Relaxed surfaces of Ti2Ge (P-62m)

Miller indices refer to the conventional cell with roughly a = 7.0 Å, c = 3.5 Å. A slab's termination, or an adsorbate's site, needn't be the most stable one. Unless it was free, the lattice is the bulk crystal's, which may come from another functional.

A (11-21) slab (15 Ge and 30 Ti atoms), relaxed in r2SCAN with the first 13 atoms held:
45
Lattice="7.7699 0 0 -1.4967 7.6244 0 0 0 25.8063" pbc="T T F"
Ge 5.477 0.361 11.052
Ge -0.701 5.444 11.052
Ti 1.589 1.931 12.33
Ge 3.184 3.87 12.286
Ti 6.022 7.319 12.764
Ti 5.58 4.337 12.881
Ti 3.181 6.311 12.881
Ti 4.43 1.576 13.281
Ti 0.693 4.65 13.281
Ge 7.069 2.296 13.52
Ge 0.892 7.379 13.52
Ti 3.181 3.866 14.798
Ge 4.776 5.805 14.754
Ge 6.25 7.596 7.091
Ti 4.698 5.71 7.495
Ti 2.366 0.54 7.897
Ti 0.074 2.426 7.897
Ti 2.829 3.438 8.052
Ge 5.506 3.466 8.425
Ge 2.34 6.07 8.425
Ti 5.344 0.778 8.469
Ti -0.266 5.394 8.469
Ge 1.566 1.903 9.846
Ti 6.249 7.595 9.75
Ti 4.435 5.39 10.251
Ti 3.99 2.409 10.39
Ti 1.595 4.379 10.39
Ti 6.881 2.722 10.796
Ti 1.346 7.276 10.796
Ti 1.326 1.611 15.26
Ti 6.32 0.612 15.401
Ti -0.617 6.319 15.401
Ti 6.033 3.487 15.741
Ti 2.26 6.592 15.741
Ge 3.972 1.684 15.943
Ge 0.888 4.222 15.943
Ti 4.686 5.695 17.306
Ge 0.035 0.043 17.532
Ti 2.941 3.574 17.598
Ti 2.487 0.647 17.818
Ti 0.156 2.565 17.818
Ti 5.295 0.914 18.004
Ti -0.123 5.372 18.004
Ge 5.638 3.575 18.476
Ge 2.422 6.221 18.476

A (0001) slab (9 Ge and 18 Ti atoms), relaxed in r2SCAN with the first 9 atoms held:
27
Lattice="6.9282 0 0 -3.4641 6 0 0 0 23.4931" pbc="T T F"
Ti 1.794 0 10.867
Ti -0.897 1.553 10.867
Ge 3.464 2 10.867
Ge 0 4 10.867
Ti 2.567 4.447 10.867
Ge 0 0 12.626
Ti 4.135 0 12.626
Ti 1.397 2.419 12.626
Ti -2.067 3.581 12.626
Ti 1.879 0 7.336
Ti -0.939 1.627 7.336
Ti 2.525 4.373 7.336
Ge 3.464 2 7.407
Ge 0 4 7.407
Ge 0 0 9.041
Ti 4.133 0 9.131
Ti 1.398 2.421 9.131
Ti -2.066 3.579 9.131
Ti 1.765 0 14.413
Ti -0.882 1.528 14.413
Ge 3.464 2 14.389
Ge 0 4 14.389
Ti 2.582 4.472 14.413
Ti 4.225 0 15.859
Ti 1.352 2.341 15.859
Ti -2.112 3.659 15.859
Ge 0 0 16.373

A (20-21) slab (15 Ge and 30 Ti atoms), relaxed in r2SCAN with the first 16 atoms held:
45
Lattice="6.9282 0 0 3.4641 9.2457 0 0 0 25.4132" pbc="T T F"
Ti 6.031 5.022 10.733
Ti 6.031 0.33 10.814
Ti 4.135 2.676 10.774
Ge 6.928 2.676 10.774
Ge 3.464 0.04 11.154
Ti 8.325 6.922 11.216
Ti 1.794 4.014 11.915
Ti 1.397 1.106 12.614
Ge 3.464 7.988 12.676
Ti 6.031 7.698 13.016
Ti 6.031 3.006 13.097
Ti 4.135 5.352 13.056
Ge 6.928 5.352 13.056
Ge 3.464 2.716 13.437
Ti 4.861 0.352 13.498
Ti 8.722 6.69 14.198
Ti 5.258 7.913 7.551
Ge 3.437 2.67 8.073
Ge 6.729 0.049 8.222
Ti 4.787 5.06 8.256
Ti 5.969 2.457 8.47
Ti 2.711 6.859 8.495
Ti 4.13 0.047 8.704
Ge 7.026 6.539 8.727
Ti 8.391 4.246 9.098
Ti 1.739 1.3 9.472
Ti 4.883 7.701 10.289
Ge 3.46 5.341 10.458
Ti 8.314 3.774 14.93
Ge 6.904 1.401 14.961
Ti 4.15 8.005 15.34
Ge 6.933 8.056 15.345
Ti 2.583 1.164 15.373
Ti 6.054 5.686 15.389
Ge 3.47 5.366 15.655
Ti 4.888 3.022 15.831
Ti 5.242 0.112 16.574
Ti 8.419 6.452 17.011
Ti 0.733 1.46 17.438
Ge 6.959 4.157 17.366
Ti 2.582 3.866 17.569
Ti 6.001 8.411 17.666
Ge 3.518 1.56 17.827
Ti 4.803 5.775 17.815
Ge 3.47 8.072 18.039

A (10-11) slab (12 Ge and 24 Ti atoms), relaxed in r2SCAN with the first 14 atoms held:
36
Lattice="6.9282 0 0 3.4641 6.9549 0 0 0 26.5435" pbc="T T F"
Ti 9.496 6.504 11.17
Ge 6.928 6.119 11.396
Ti 4.135 1.779 11.901
Ge 6.928 1.779 11.901
Ge 3.464 4.393 12.407
Ti 6.031 4.008 12.633
Ti 4.861 6.647 13.125
Ti 1.794 2.668 13.419
Ti 8.325 5.644 13.712
Ti 6.031 1.328 14.204
Ge 3.464 0.943 14.43
Ti 4.135 3.557 14.936
Ge 6.928 3.557 14.936
Ge 3.464 6.172 15.441
Ti 5.157 5.975 7.811
Ti 1.395 2.109 7.957
Ge 6.48 0.377 8.23
Ge 7.147 4.387 8.297
Ti 2.786 4.842 8.476
Ti 3.997 0.005 9.028
Ge 3.436 2.545 9.442
Ti 5.993 2.415 9.576
Ti 1.589 0.715 10.218
Ti 4.933 4.812 10.245
Ti 8.342 3.877 10.714
Ti 6.066 5.789 15.77
Ti 1.431 1.471 16.147
Ti 8.683 4.459 16.466
Ti 4.873 0.407 16.711
Ti 6.047 3.029 17.255
Ge 3.496 2.756 17.526
Ti 4.16 5.35 17.778
Ge 6.901 5.292 18.243
Ge 6.947 0.901 18.473
Ti 2.539 0.639 18.636
Ti 8.253 3.103 18.825
